Relaxed structures from a DFT study of these cases:
- MoO2Cl2 adsorbed on a full inhibitor layer of trimethoxy(propyl)silane (bound by Si(nPr)(OMe)3 → SiC5H13O2* + CH2O* + ½ H2; 2.0 per nm²) on bare Mo(110)
- the reaction MoO2Cl2 → MoO2Cl2* (between the inhibitors) at a full inhibitor layer of trimethoxy(propyl)silane (bound by Si(nPr)(OMe)3 → SiC5H13O2* + CH2O* + ½ H2; 2.0 per nm²) on bare Mo(110)
- the reaction Mo-[C5H13O2Si]* + MoO2Cl2 → Mo-MoOCl2(O[C5H13O2Si])* at a full inhibitor layer of trimethoxy(propyl)silane (bound by Si(nPr)(OMe)3 → SiC5H13O2* + CH2O* + ½ H2; 2.0 per nm²) on bare Mo(110)
- the reaction MoO2Cl2 → MoO2Cl* + Cl* at a full inhibitor layer of trimethoxy(propyl)silane (bound by Si(nPr)(OMe)3 → SiC5H13O2* + CH2O* + ½ H2; 2.0 per nm²) on bare Mo(110)
- MoO2Cl2 adsorbed on a full inhibitor layer of trimethoxy(propyl)silane (bound by Si(nPr)(OMe)3 → SiC5H13O2* + CH2O* + ½ H2; 2.0 per nm²), less one molecule per cell, on bare Mo(110)
- the reaction MoO2Cl2 → MoO2Cl* + Cl* at a full inhibitor layer of trimethoxy(propyl)silane (bound by Si(nPr)(OMe)3 → SiC5H13O2* + CH2O* + ½ H2; 2.0 per nm²), less one molecule per cell, on bare Mo(110)

They can include metastable forms and reference structures, such as a clean host or a free molecule. Learned potentials proposed many of the starting structures, and made any amorphous part.

A slab (C18Cl2H45Mo89O11Si3), relaxed in r2SCAN+rVV10 with the first 44 atoms held:
168
Lattice="12.9631 0 0 -6.1003 11.8623 0 0 0 27.5" pbc="T T F"
Mo 6.482 0 6
Mo 9.15 0.539 6
Mo 11.819 1.078 6
Mo 1.525 1.618 6
Mo 4.194 2.157 6
Mo 6.863 2.696 6
Mo 9.532 3.235 6
Mo -0.762 3.774 6
Mo 1.906 4.314 6
Mo 4.575 4.853 6
Mo 7.244 5.392 6
Mo -3.05 5.931 6
Mo -0.381 6.47 6
Mo 2.288 7.01 6
Mo 4.957 7.549 6
Mo 7.625 8.088 6
Mo -2.669 8.627 6
Mo 0 9.166 6
Mo 2.669 9.706 6
Mo 5.338 10.245 6
Mo -4.957 10.784 6
Mo -2.288 11.323 6
Mo 0 0 8.223
Mo 2.669 0.539 8.223
Mo 5.338 1.078 8.223
Mo 8.007 1.618 8.223
Mo 10.676 2.157 8.223
Mo 0.381 2.696 8.223
Mo 3.05 3.235 8.223
Mo 5.719 3.774 8.223
Mo 8.388 4.314 8.223
Mo -1.906 4.853 8.223
Mo 0.763 5.392 8.223
Mo 3.431 5.931 8.223
Mo 6.1 6.47 8.223
Mo 8.769 7.01 8.223
Mo -1.525 7.549 8.223
Mo 1.144 8.088 8.223
Mo 3.813 8.627 8.223
Mo 6.482 9.166 8.223
Mo -3.813 9.706 8.223
Mo -1.144 10.245 8.223
Mo 1.525 10.784 8.223
Mo 4.194 11.323 8.223
Mo 4.194 2.179 10.419
Mo 7.219 5.407 10.434
Mo -0.379 6.482 10.398
Mo 2.667 9.704 10.427
Mo -4.99 10.784 10.443
Mo -2.303 11.313 10.435
Mo 0.402 11.86 10.44
Mo 9.15 0.538 10.504
Mo 11.816 1.067 10.468
Mo 1.52 1.616 10.453
Mo 6.878 2.702 10.477
Mo 9.538 3.212 10.476
Mo -0.762 3.756 10.466
Mo 1.915 4.321 10.457
Mo 4.576 4.856 10.477
Mo 9.907 5.933 10.472
Mo 2.301 7.007 10.457
Mo 4.971 7.554 10.459
Mo 7.639 8.102 10.476
Mo -2.664 8.624 10.458
Mo 0.014 9.184 10.466
Mo 5.325 10.244 10.463
Mo 5.255 1.103 12.468
Mo 0.018 0.009 12.557
Mo 2.663 0.558 12.6
Mo 0.446 2.711 12.634
Mo 3.046 3.219 12.606
Mo 8.407 4.315 12.607
Mo -1.847 4.874 12.627
Mo 0.721 5.424 12.551
Mo 6.122 6.443 12.555
Mo -1.497 7.569 12.608
Mo 1.117 8.1 12.608
Mo 3.85 8.626 12.59
Mo -3.814 9.777 12.583
Mo 4.212 11.304 12.636
Mo 10.664 2.145 12.685
Mo 5.787 3.819 12.726
Mo 3.472 5.935 12.678
Mo 8.801 6.965 12.675
Mo 6.512 9.15 12.726
Mo -1.19 10.195 12.687
Mo 1.499 10.779 12.677
Mo 7.984 1.602 12.758
C 1.536 4.179 14.3
O 2.934 4.467 14.265
O -2.776 7.631 14.26
C -2.539 9.041 14.325
O 0.221 10.586 14.344
C 1.135 9.546 14.478
H 1.013 5.164 14.554
H 0.63 8.55 14.645
H -3.525 9.553 14.592
Si 5.814 1.739 14.793
Si 9.59 3.983 14.82
O -1.938 4.923 14.847
O 10.329 2.408 14.876
O 5.688 3.433 14.922
O 6.375 8.976 14.9
O 7.502 1.492 14.99
Si 4.656 8.996 14.975
H 1.3 3.522 15.147
H -1.89 9.285 15.17
H 3.004 0.966 15.322
H 1.846 9.726 15.283
H 9.007 0.263 15.64
H -0.757 6.411 15.629
H 11.48 0.932 15.699
H 4.543 6.686 15.668
H 2.17 7.412 15.695
H -0.758 2.553 15.763
H 8.127 8.396 15.815
O 4.305 10.432 15.77
C 11.274 1.989 15.866
C -1.182 5.454 15.934
C 8.105 0.722 16.036
H 5.993 5.118 16.047
H 7.734 6.06 15.955
C 7.311 9.098 15.975
H 7.703 10.119 16.007
C 5.392 4.213 16.08
H 4.336 4.472 16.074
H -0.38 4.766 16.213
C 4.25 7.601 16.194
C 4.928 1.023 16.293
C 3.427 1.327 16.274
H 3.262 2.411 16.27
H -1.016 11.801 16.27
H 1.323 11.803 16.376
C 8.844 4.299 16.521
H 7.969 3.654 16.64
H 9.307 6.422 16.574
C 2.779 7.5 16.602
C 8.448 5.764 16.734
H -1.825 5.607 16.799
H 8.35 1.383 16.873
H 10.858 2.138 16.866
O -0.448 8.643 16.906
H 6.82 8.864 16.921
H 5.635 3.647 16.981
H 2.633 5.371 16.992
H 4.888 7.653 17.088
H 2.455 8.425 17.092
H 5.377 1.378 17.231
C 4.558 10.654 17.151
H 9.557 3.995 17.3
H 5.579 11.017 17.31
C 2.663 0.69 17.427
H 1.597 0.928 17.37
H -3.335 11.465 17.411
C 2.462 6.318 17.511
H 3.861 11.412 17.519
O -3.139 8.934 17.682
H 4.413 9.744 17.74
H 1.416 6.341 17.83
C 7.869 6.023 18.119
Mo -1.537 8.725 18.212
H 6.968 5.428 18.292
H 7.618 7.076 18.256
H 3.036 1.041 18.392
H 3.085 6.325 18.409
H 8.594 5.758 18.893
Cl -1.364 6.827 19.476
Cl -0.937 10.426 19.609

A slab (C18Cl2H45Mo89O11Si3, net moment 0.7 μB), relaxed in r2SCAN+rVV10 with the first 44 atoms held:
168
Lattice="12.9631 0 0 -6.1003 11.8623 0 0 0 27.5" pbc="T T F"
Mo 6.482 0 6
Mo 9.15 0.539 6
Mo 11.819 1.078 6
Mo 1.525 1.618 6
Mo 4.194 2.157 6
Mo 6.863 2.696 6
Mo 9.532 3.235 6
Mo -0.762 3.774 6
Mo 1.906 4.314 6
Mo 4.575 4.853 6
Mo 7.244 5.392 6
Mo -3.05 5.931 6
Mo -0.381 6.47 6
Mo 2.288 7.01 6
Mo 4.957 7.549 6
Mo 7.625 8.088 6
Mo -2.669 8.627 6
Mo 0 9.166 6
Mo 2.669 9.706 6
Mo 5.338 10.245 6
Mo -4.957 10.784 6
Mo -2.288 11.323 6
Mo 0 0 8.223
Mo 2.669 0.539 8.223
Mo 5.338 1.078 8.223
Mo 8.007 1.618 8.223
Mo 10.676 2.157 8.223
Mo 0.381 2.696 8.223
Mo 3.05 3.235 8.223
Mo 5.719 3.774 8.223
Mo 8.388 4.314 8.223
Mo -1.906 4.853 8.223
Mo 0.763 5.392 8.223
Mo 3.431 5.931 8.223
Mo 6.1 6.47 8.223
Mo 8.769 7.01 8.223
Mo -1.525 7.549 8.223
Mo 1.144 8.088 8.223
Mo 3.813 8.627 8.223
Mo 6.482 9.166 8.223
Mo -3.813 9.706 8.223
Mo -1.144 10.245 8.223
Mo 1.525 10.784 8.223
Mo 4.194 11.323 8.223
Mo 4.194 2.178 10.42
Mo 7.219 5.407 10.434
Mo -0.379 6.482 10.398
Mo 2.667 9.704 10.426
Mo -4.99 10.784 10.443
Mo -2.303 11.313 10.435
Mo 0.402 11.86 10.44
Mo 9.15 0.538 10.504
Mo 11.816 1.068 10.468
Mo 1.52 1.616 10.453
Mo 6.878 2.702 10.477
Mo 9.538 3.213 10.476
Mo -0.762 3.756 10.466
Mo 1.914 4.321 10.458
Mo 4.576 4.856 10.477
Mo 9.907 5.934 10.472
Mo 2.301 7.007 10.457
Mo 4.972 7.554 10.458
Mo 7.64 8.102 10.477
Mo -2.664 8.625 10.457
Mo 0.015 9.184 10.465
Mo 5.325 10.245 10.464
Mo 5.255 1.103 12.467
Mo 0.017 0.01 12.556
Mo 2.663 0.558 12.6
Mo 0.445 2.711 12.634
Mo 3.045 3.219 12.606
Mo 8.407 4.316 12.607
Mo -1.848 4.875 12.627
Mo 0.719 5.424 12.551
Mo 6.122 6.442 12.554
Mo -1.497 7.569 12.608
Mo 1.117 8.1 12.607
Mo 3.85 8.627 12.589
Mo -3.813 9.777 12.583
Mo 4.213 11.305 12.638
Mo 10.663 2.146 12.686
Mo 5.787 3.818 12.726
Mo 3.472 5.935 12.677
Mo 8.801 6.966 12.676
Mo 6.512 9.149 12.727
Mo -1.189 10.195 12.687
Mo 1.501 10.779 12.675
Mo 7.982 1.603 12.759
C 1.536 4.178 14.301
O 2.933 4.467 14.264
O -2.775 7.629 14.256
C -2.541 9.04 14.324
O 0.223 10.585 14.34
C 1.138 9.547 14.476
H 1.012 5.162 14.556
H 0.634 8.551 14.644
H -3.527 9.549 14.594
Si 5.809 1.737 14.794
Si 9.589 3.987 14.823
O -1.939 4.925 14.845
O 10.329 2.412 14.874
O 5.682 3.432 14.919
O 6.373 8.993 14.9
O 7.497 1.492 14.986
Si 4.656 8.999 14.977
H 1.301 3.521 15.148
H -1.89 9.28 15.17
H 2.997 0.965 15.313
H 1.846 9.727 15.283
H 9.002 0.265 15.64
H -0.757 6.413 15.63
H 11.479 0.935 15.698
H 4.543 6.686 15.663
H 2.169 7.408 15.693
H -0.761 2.558 15.765
H 8.123 8.394 15.813
O 4.297 10.434 15.768
C 11.272 1.992 15.867
C -1.182 5.456 15.934
C 8.1 0.724 16.036
H 5.997 5.116 16.043
H 7.733 6.065 15.954
C 7.311 9.1 15.976
H 7.709 10.117 16.014
C 5.392 4.213 16.078
H 4.337 4.476 16.075
H -0.381 4.766 16.212
C 4.25 7.6 16.191
C 4.919 1.02 16.29
C 3.418 1.325 16.267
H 3.255 2.409 16.262
H -1.025 11.797 16.269
H 1.318 11.804 16.375
C 8.843 4.304 16.522
H 7.968 3.659 16.644
H 9.307 6.427 16.575
C 2.779 7.498 16.6
C 8.447 5.77 16.734
H -1.825 5.609 16.799
H 8.343 1.387 16.871
H 10.854 2.14 16.866
O -0.424 8.636 16.857
H 6.818 8.864 16.92
H 5.635 3.646 16.979
H 2.635 5.37 16.995
H 4.889 7.651 17.084
H 2.453 8.423 17.088
H 5.365 1.375 17.229
C 4.543 10.654 17.152
H 9.556 4.002 17.301
H 5.563 11.016 17.315
C 2.65 0.689 17.417
H 1.585 0.93 17.358
H -3.35 11.464 17.402
C 2.464 6.318 17.511
H 3.844 11.409 17.518
O -3.143 8.947 17.65
H 4.396 9.743 17.738
H 1.42 6.343 17.833
C 7.871 6.029 18.12
Mo -1.529 8.725 18.159
H 6.968 5.437 18.293
H 7.624 7.084 18.256
H 3.022 1.038 18.383
H 3.089 6.327 18.409
H 8.596 5.765 18.892
Cl -1.353 6.833 19.452
Cl -0.896 10.401 19.589

A slab (C18Cl2H45Mo89O11Si3), relaxed in r2SCAN+rVV10 with the first 44 atoms held:
168
Lattice="12.9631 0 0 -6.1003 11.8623 0 0 0 27.5" pbc="T T F"
Mo 6.482 0 6
Mo 9.15 0.539 6
Mo 11.819 1.078 6
Mo 1.525 1.618 6
Mo 4.194 2.157 6
Mo 6.863 2.696 6
Mo 9.532 3.235 6
Mo -0.762 3.774 6
Mo 1.906 4.314 6
Mo 4.575 4.853 6
Mo 7.244 5.392 6
Mo -3.05 5.931 6
Mo -0.381 6.47 6
Mo 2.288 7.01 6
Mo 4.957 7.549 6
Mo 7.625 8.088 6
Mo -2.669 8.627 6
Mo 0 9.166 6
Mo 2.669 9.706 6
Mo 5.338 10.245 6
Mo -4.957 10.784 6
Mo -2.288 11.323 6
Mo 0 0 8.223
Mo 2.669 0.539 8.223
Mo 5.338 1.078 8.223
Mo 8.007 1.618 8.223
Mo 10.676 2.157 8.223
Mo 0.381 2.696 8.223
Mo 3.05 3.235 8.223
Mo 5.719 3.774 8.223
Mo 8.388 4.314 8.223
Mo -1.906 4.853 8.223
Mo 0.763 5.392 8.223
Mo 3.431 5.931 8.223
Mo 6.1 6.47 8.223
Mo 8.769 7.01 8.223
Mo -1.525 7.549 8.223
Mo 1.144 8.088 8.223
Mo 3.813 8.627 8.223
Mo 6.482 9.166 8.223
Mo -3.813 9.706 8.223
Mo -1.144 10.245 8.223
Mo 1.525 10.784 8.223
Mo 4.194 11.323 8.223
Mo 11.799 1.095 10.438
Mo 4.201 2.177 10.436
Mo 1.918 4.323 10.443
Mo 7.221 5.4 10.439
Mo -0.392 6.484 10.379
Mo 2.292 7.002 10.442
Mo 4.965 7.534 10.437
Mo 2.655 9.708 10.389
Mo -4.963 10.783 10.443
Mo -2.282 11.303 10.43
Mo 6.497 0.007 10.452
Mo 9.153 0.543 10.514
Mo 1.505 1.615 10.483
Mo 6.885 2.708 10.474
Mo 9.534 3.212 10.482
Mo -0.764 3.756 10.482
Mo 4.588 4.859 10.488
Mo 9.901 5.931 10.472
Mo 7.636 8.098 10.505
Mo -2.665 8.633 10.46
Mo 0.008 9.186 10.457
Mo 5.329 10.24 10.459
Mo 5.318 1.135 12.505
Mo 0.712 5.433 12.537
Mo 3.805 8.601 12.531
Mo 3.063 3.27 12.631
Mo 8.436 4.275 12.608
Mo -1.848 4.843 12.616
Mo 6.085 6.465 12.645
Mo 8.817 6.962 12.621
Mo -1.51 7.579 12.581
Mo 1.078 8.091 12.577
Mo 4.104 11.24 12.604
Mo 6.774 11.817 12.603
Mo 2.749 0.621 12.686
Mo 0.509 2.736 12.675
Mo 3.47 5.958 12.663
Mo 6.456 9.093 12.69
Mo -3.856 9.873 12.694
Mo -1.227 10.19 12.677
Mo 1.5 10.756 12.686
Mo 8.052 1.615 12.772
Mo 10.707 2.097 12.804
Mo 5.825 3.81 12.751
O -0.38 1.486 14.017
O 7.456 10.373 13.983
O -2.725 7.512 14.238
C 1.565 4.348 14.271
O 2.966 4.579 14.273
O 0.202 10.587 14.338
C -2.481 8.913 14.364
H 1.064 5.362 14.491
C 1.096 9.528 14.467
O 6.141 7.801 14.636
H 0.573 8.535 14.601
Mo 1.271 0.362 14.714
H -3.42 9.395 14.724
Si 5.921 1.752 14.847
Si 9.607 4.092 14.858
O -1.874 4.939 14.875
Si 4.505 8.456 14.918
O 7.615 1.448 14.991
O 10.223 2.494 15.002
O 5.839 3.458 14.959
H 1.277 3.705 15.107
H -1.785 9.124 15.183
H 8.048 7.347 15.294
H 1.81 9.678 15.278
H -0.563 6.428 15.383
H 9.06 0.067 15.482
H 3.813 6.294 15.747
C 7.135 7.796 15.689
O 4.732 9.931 15.674
H 5.466 5.249 15.848
H 7.696 4.918 15.941
C -1.146 5.648 15.876
C 8.211 0.569 15.95
H 1.729 7.532 16.027
H 7.341 8.817 16.009
H 11.209 1.043 16.08
C 11.002 2.11 16.145
C 5.325 4.195 16.073
H 4.029 1.197 16.236
H -1.011 2.642 16.168
H 4.263 3.987 16.206
C 3.847 7.269 16.241
H -0.9 11.794 16.197
H 1.386 11.688 16.283
C 5.101 1.013 16.354
Cl 1.533 2.029 16.43
C 8.564 4.441 16.402
H -0.473 4.963 16.399
H 6.767 7.194 16.523
Cl -3.976 10.835 16.464
H -1.827 6.118 16.58
H 8.197 3.453 16.716
H 8.557 1.148 16.808
C 2.462 7.513 16.838
H 10.429 2.323 17.049
H 5.884 3.935 16.972
C 5.027 10.18 17.042
H 4.577 7.17 17.057
H 6.038 10.588 17.132
H 2.076 5.44 17.336
H 9.326 6.243 17.34
H 2.412 8.494 17.326
H 4.314 10.91 17.436
C 8.949 5.26 17.64
H 4.958 9.273 17.651
C 5.529 1.38 17.785
H 6.59 1.652 17.841
C 2.066 6.419 17.825
H 4.973 2.263 18.107
H -2.08 4.363 18.11
H 8.027 5.47 18.197
H 1.064 6.583 18.231
H -0.272 11.211 18.482
C 9.926 4.58 18.587
H 2.763 6.374 18.665
H -1.908 11.823 18.714
C 5.248 0.236 18.753
H 9.516 3.631 18.944
H 10.124 5.202 19.461
H 5.501 0.504 19.781

A slab (C18Cl2H45Mo89O11Si3), relaxed in r2SCAN+rVV10 with the first 44 atoms held:
168
Lattice="12.9631 0 0 -6.1003 11.8623 0 0 0 27.5" pbc="T T F"
Mo 6.482 0 6
Mo 9.15 0.539 6
Mo 11.819 1.078 6
Mo 1.525 1.618 6
Mo 4.194 2.157 6
Mo 6.863 2.696 6
Mo 9.532 3.235 6
Mo -0.762 3.774 6
Mo 1.906 4.314 6
Mo 4.575 4.853 6
Mo 7.244 5.392 6
Mo -3.05 5.931 6
Mo -0.381 6.47 6
Mo 2.288 7.01 6
Mo 4.957 7.549 6
Mo 7.625 8.088 6
Mo -2.669 8.627 6
Mo 0 9.166 6
Mo 2.669 9.706 6
Mo 5.338 10.245 6
Mo -4.957 10.784 6
Mo -2.288 11.323 6
Mo 0 0 8.223
Mo 2.669 0.539 8.223
Mo 5.338 1.078 8.223
Mo 8.007 1.618 8.223
Mo 10.676 2.157 8.223
Mo 0.381 2.696 8.223
Mo 3.05 3.235 8.223
Mo 5.719 3.774 8.223
Mo 8.388 4.314 8.223
Mo -1.906 4.853 8.223
Mo 0.763 5.392 8.223
Mo 3.431 5.931 8.223
Mo 6.1 6.47 8.223
Mo 8.769 7.01 8.223
Mo -1.525 7.549 8.223
Mo 1.144 8.088 8.223
Mo 3.813 8.627 8.223
Mo 6.482 9.166 8.223
Mo -3.813 9.706 8.223
Mo -1.144 10.245 8.223
Mo 1.525 10.784 8.223
Mo 4.194 11.323 8.223
Mo 6.493 0.008 10.447
Mo 11.81 1.075 10.443
Mo -0.79 3.764 10.42
Mo 7.218 5.407 10.42
Mo -0.385 6.46 10.41
Mo 2.295 7.022 10.424
Mo 4.964 7.551 10.446
Mo -2.653 8.607 10.449
Mo 2.672 9.719 10.411
Mo -2.29 11.318 10.436
Mo 9.154 0.544 10.492
Mo 1.538 1.619 10.481
Mo 4.187 2.182 10.468
Mo 6.874 2.709 10.474
Mo 9.532 3.216 10.474
Mo 1.9 4.326 10.452
Mo 4.574 4.845 10.477
Mo 9.907 5.935 10.477
Mo 7.63 8.089 10.459
Mo 0.01 9.182 10.471
Mo 5.335 10.253 10.465
Mo -4.964 10.774 10.474
Mo 5.328 1.076 12.488
Mo 0.757 5.387 12.522
Mo 6.154 6.456 12.542
Mo -3.874 9.75 12.502
Mo 0.365 2.666 12.649
Mo 8.384 4.34 12.601
Mo -1.832 4.858 12.609
Mo -1.531 7.604 12.642
Mo 1.144 8.101 12.553
Mo 3.87 8.649 12.591
Mo 4.229 11.325 12.633
Mo 6.838 11.847 12.637
Mo 2.714 0.585 12.667
Mo 10.634 2.149 12.698
Mo 5.801 3.825 12.715
Mo 3.466 5.943 12.676
Mo 8.775 6.991 12.678
Mo 6.439 9.096 12.748
Mo -1.124 10.146 12.688
Mo 1.524 10.773 12.661
Mo 7.994 1.6 12.756
Mo 2.988 3.255 12.754
O -2.795 7.505 14.294
O 0.271 10.548 14.344
O 3.162 1.913 14.354
O 3.166 4.804 14.367
C 2.067 5.657 14.382
H 1.108 5.086 14.541
C 1.209 9.525 14.459
Cl -4.511 11.165 14.5
H 0.737 8.513 14.62
C -2.075 8.699 14.563
O 10.204 2.461 14.843
Si 9.548 4.063 14.819
O -1.928 4.917 14.816
Si 5.852 1.745 14.853
O 5.709 3.448 14.901
O 6.347 8.954 14.944
H -2.722 9.518 14.882
O 7.557 1.518 14.978
Mo 1.379 2.048 15.007
Si 4.622 8.971 15.02
H 2.145 6.418 15.155
H 1.937 9.727 15.244
H -1.334 8.517 15.349
H -0.589 6.341 15.418
H 9.077 0.29 15.596
H 11.408 1.015 15.629
H 8.225 8.479 15.622
H 4.181 6.678 15.747
H 5.634 5.274 15.804
O 4.271 10.415 15.78
C 11.052 2.004 15.901
O 1.255 3.498 15.873
C -1.196 5.551 15.865
C 8.152 0.698 15.988
H -1.067 2.684 16.018
C 5.402 4.241 16.049
C 7.271 8.813 16.028
H -2.186 11.414 15.972
H 7.569 5.948 16.147
H 1.386 11.737 16.25
H 4.345 4.155 16.295
C 4.202 7.621 16.3
H -0.54 4.829 16.352
H 2.051 7.913 16.431
C 5.148 1.211 16.525
H 7.39 9.77 16.541
H -0.603 10.932 16.519
C 8.903 4.318 16.572
H -1.881 5.998 16.585
H 4.292 1.872 16.703
H 9.138 6.466 16.662
H 6.902 8.063 16.725
C -1.418 11.632 16.721
H 10.497 1.953 16.839
H 8.122 3.571 16.753
H 8.348 1.302 16.877
H 6.014 3.916 16.892
C 8.365 5.718 16.861
Cl 0.76 0.789 17.017
H 5.028 7.51 17.016
C 2.902 7.753 17.101
C 4.579 10.665 17.15
H 5.407 11.37 17.226
H 5.892 1.469 17.293
H 9.717 4.084 17.272
H 2.507 5.628 17.343
H 3.697 11.085 17.644
H 2.937 8.643 17.735
H 4.859 9.748 17.677
C 2.63 6.521 17.96
C -1.975 11.389 18.118
H -2.336 10.362 18.227
H 3.289 0.196 18.325
C 7.865 5.868 18.293
H 7.054 5.167 18.506
H 7.496 6.876 18.498
H 3.461 6.338 18.647
H 1.723 6.64 18.558
H -1.207 11.555 18.878
H 8.668 5.662 19.006

A slab (C18H45Mo88O9Si3), relaxed in r2SCAN+rVV10 with the first 44 atoms held:
163
Lattice="12.9631 0 0 -6.1003 11.8623 0 0 0 27.5" pbc="T T F"
Mo 6.482 0 6
Mo 9.15 0.539 6
Mo 11.819 1.078 6
Mo 1.525 1.618 6
Mo 4.194 2.157 6
Mo 6.863 2.696 6
Mo 9.532 3.235 6
Mo -0.762 3.774 6
Mo 1.906 4.314 6
Mo 4.575 4.853 6
Mo 7.244 5.392 6
Mo -3.05 5.931 6
Mo -0.381 6.47 6
Mo 2.288 7.01 6
Mo 4.957 7.549 6
Mo 7.625 8.088 6
Mo -2.669 8.627 6
Mo 0 9.166 6
Mo 2.669 9.706 6
Mo 5.338 10.245 6
Mo -4.957 10.784 6
Mo -2.288 11.323 6
Mo 0 0 8.223
Mo 2.669 0.539 8.223
Mo 5.338 1.078 8.223
Mo 8.007 1.618 8.223
Mo 10.676 2.157 8.223
Mo 0.381 2.696 8.223
Mo 3.05 3.235 8.223
Mo 5.719 3.774 8.223
Mo 8.388 4.314 8.223
Mo -1.906 4.853 8.223
Mo 0.763 5.392 8.223
Mo 3.431 5.931 8.223
Mo 6.1 6.47 8.223
Mo 8.769 7.01 8.223
Mo -1.525 7.549 8.223
Mo 1.144 8.088 8.223
Mo 3.813 8.627 8.223
Mo 6.482 9.166 8.223
Mo -3.813 9.706 8.223
Mo -1.144 10.245 8.223
Mo 1.525 10.784 8.223
Mo 4.194 11.323 8.223
Mo 4.195 2.173 10.429
Mo 7.225 5.399 10.432
Mo -0.381 6.468 10.386
Mo 2.667 9.705 10.423
Mo -2.304 11.323 10.443
Mo 0.395 11.861 10.448
Mo 9.146 0.537 10.496
Mo 11.819 1.068 10.463
Mo 1.522 1.619 10.455
Mo 6.877 2.701 10.479
Mo 9.539 3.219 10.484
Mo -0.766 3.76 10.47
Mo 1.913 4.315 10.456
Mo 4.57 4.851 10.474
Mo 9.902 5.927 10.468
Mo 2.302 7.007 10.457
Mo 4.969 7.547 10.453
Mo 7.643 8.105 10.481
Mo -2.678 8.639 10.452
Mo 0.006 9.188 10.459
Mo 5.324 10.245 10.462
Mo -4.975 10.785 10.462
Mo 5.246 1.112 12.509
Mo 0.721 5.417 12.544
Mo 6.127 6.444 12.549
Mo -1.462 7.554 12.525
Mo 0.037 0.003 12.556
Mo 2.651 0.536 12.604
Mo 0.439 2.717 12.636
Mo 3.045 3.225 12.622
Mo 8.442 4.317 12.63
Mo 1.146 8.104 12.592
Mo 3.851 8.618 12.61
Mo -3.786 9.733 12.649
Mo 4.203 11.313 12.621
Mo 7.978 1.604 12.735
Mo 10.686 2.134 12.672
Mo 5.785 3.814 12.697
Mo -1.869 4.913 12.659
Mo 3.468 5.923 12.672
Mo 8.734 7.01 12.676
Mo 6.458 9.172 12.706
Mo -1.205 10.206 12.694
Mo 1.493 10.773 12.681
C 1.485 4.18 14.311
O 2.884 4.469 14.282
O -3.666 8.417 14.275
C -2.279 8.744 14.325
O 0.214 10.586 14.357
H -1.714 7.77 14.523
C 1.112 9.524 14.492
H 0.955 5.166 14.557
H 0.603 8.538 14.669
Si 5.857 1.829 14.804
Si 9.655 3.904 14.832
O 10.4 2.339 14.882
O 5.833 3.536 14.902
O -1.825 4.794 14.94
O 6.425 9.07 14.941
O 7.548 1.545 14.97
Si 4.694 9.048 14.966
H 1.239 3.532 15.161
H -2.051 9.358 15.203
H 1.844 9.706 15.28
H 9.053 0.275 15.518
H 11.73 0.952 15.573
H -0.616 6.315 15.583
H 4.629 6.762 15.687
H 2.243 7.373 15.734
C 11.398 1.958 15.832
H -0.716 2.645 15.783
H 4.395 4.685 15.81
H -4.747 9.498 15.827
O 4.324 10.476 15.777
H 7.047 10.846 15.824
C 8.144 0.689 15.942
H 6.074 5.29 15.916
C 7.169 9.765 15.943
C 5.435 4.407 15.956
C -1.412 5.677 15.972
H 4.666 0.214 16.204
C 4.312 7.666 16.21
H 1.363 11.736 16.197
H 4.036 1.83 16.32
H -2.24 6.307 16.314
C 4.971 1.252 16.368
H 7.806 3.749 16.364
H 8.571 5.302 16.443
C 8.783 4.223 16.477
C 2.853 7.507 16.635
H 8.374 1.269 16.839
H 10.973 1.967 16.838
H -1.02 5.1 16.814
H 5.558 3.917 16.924
H 6.817 9.461 16.933
H 2.836 5.382 17.071
H 4.962 7.748 17.094
H 2.495 8.426 17.115
C 4.321 10.659 17.18
H 3.347 11.039 17.502
H 5.087 11.385 17.467
C 2.611 6.327 17.571
H 4.512 9.728 17.719
C 5.613 1.415 17.758
H 6.365 2.212 17.762
C 9.352 3.859 17.853
H 1.568 6.287 17.899
H 6.162 0.504 18.01
H 9.362 2.771 17.973
H 10.393 4.179 17.954
H 3.239 6.39 18.464
H 4.065 2.645 18.647
C 4.58 1.701 18.843
H 3.823 0.914 18.872
H 7.483 4.159 18.912
H 8.547 5.564 18.921
C 8.528 4.472 18.981
H 5.039 1.769 19.832
H 8.903 4.181 19.964
